Crystal record: Sr2SiN2F2 (P-3m1)

This crystal was derived from Sr2CN2F2 (P-3m1; itself a constructed crystal) by replacing C by Si.

Structure relaxed by r2SCAN in our DFT code. Also run on that structure: the hybrid HSE06 (VASP). Relaxed separately: PBEsol (our DFT code).

Computing times, on virtual CPUs of a shared AMD EPYC server
Method | k-points | One run
r2SCAN (our DFT code) | 7×7×3 | 17 s on 1 CPU
PBEsol (our DFT code) | 7×7×3 | 15 s on 1 CPU
TASK (GPAW) | 7×7×3 | not given
TASK (VASP) | 7×7×3 | not given
HSE06 (VASP) | 4×4×2 | not given
RPA@r2SCAN (VASP) | n/a | not given
One run is the wall time to compute the 7-atom cell from scratch, at fixed geometry with those k-points, plus any analysis of its bands, orbitals and charges, which differs between methods. The RPA's time for a cell covers about twenty starts of its program, on the primitive cell and several k-meshes, which count as one run.

data_Sr2SiN2F2
_symmetry_space_group_name_H-M 'P-3m1'
_symmetry_Int_Tables_number 164
_cell_length_a 4.02
_cell_length_b 4.02
_cell_length_c 9.158
_cell_angle_alpha 90
_cell_angle_beta 90
_cell_angle_gamma 120
loop_
_atom_site_label
_atom_site_fract_x
_atom_site_fract_y
_atom_site_fract_z
Si1 0 0 0
N1 0 0 0.1741
F1 0.6667 0.3333 0.4116
Sr1 0.3333 0.6667 0.3136

Sr has 4 F at 2.49 to 2.52 and 3 N at 2.65 Å.

Property | Method and value
Band gap (eV) | r2SCAN gives 1.81, HSE06 gives 2.58, PBEsol gives 1.40
Formation energy (eV/atom) | r2SCAN gives −2.154, PBEsol gives −1.973
Volume per atom (Å³) | r2SCAN gives 18.31, PBEsol gives 17.93
Mean static permittivity | r2SCAN gives 6.9, PBEsol gives 7.5
Bulk modulus (GPa) | PBEsol gives 64
Harmonic-mean electron mass (m_e) | r2SCAN gives 0.593, PBEsol gives 0.543

In r2SCAN the gap is direct; the valence edge is mainly N p. TASK in the program GPAW disagrees on the harmonic-mean electron mass, giving 0.824 m_e. TASK in the program VASP disagrees on the harmonic-mean electron mass, giving 0.820 m_e. The cohesive energies that follow leave out zero-point motion and spin-orbit coupling. Auxiliary-field quantum Monte Carlo (AFQMC, in our DFT code with VASP) gives a cohesive energy of 4.91 ± 0.11 eV/atom at the r2SCAN geometry, while PBEsol gives 5.13, r2SCAN gives 4.94, Hartree-Fock gives 3.14 and the RPA on Hartree-Fock's orbitals gives 4.58.

At 0 K, r2SCAN finds no imaginary vibration at the zone centre, though the machine-learned potential PET-MAD-S 1.6 finds almost no stiffness against one strain. The RPA's numerical error is about 5 meV per atom in a crystal with a clear gap and 15 in one without, or at times three times that, so it doesn't resolve smaller differences. In RPA@r2SCAN (VASP), at the r2SCAN geometry, this crystal's formation energy from the elements is −2.102 eV/atom.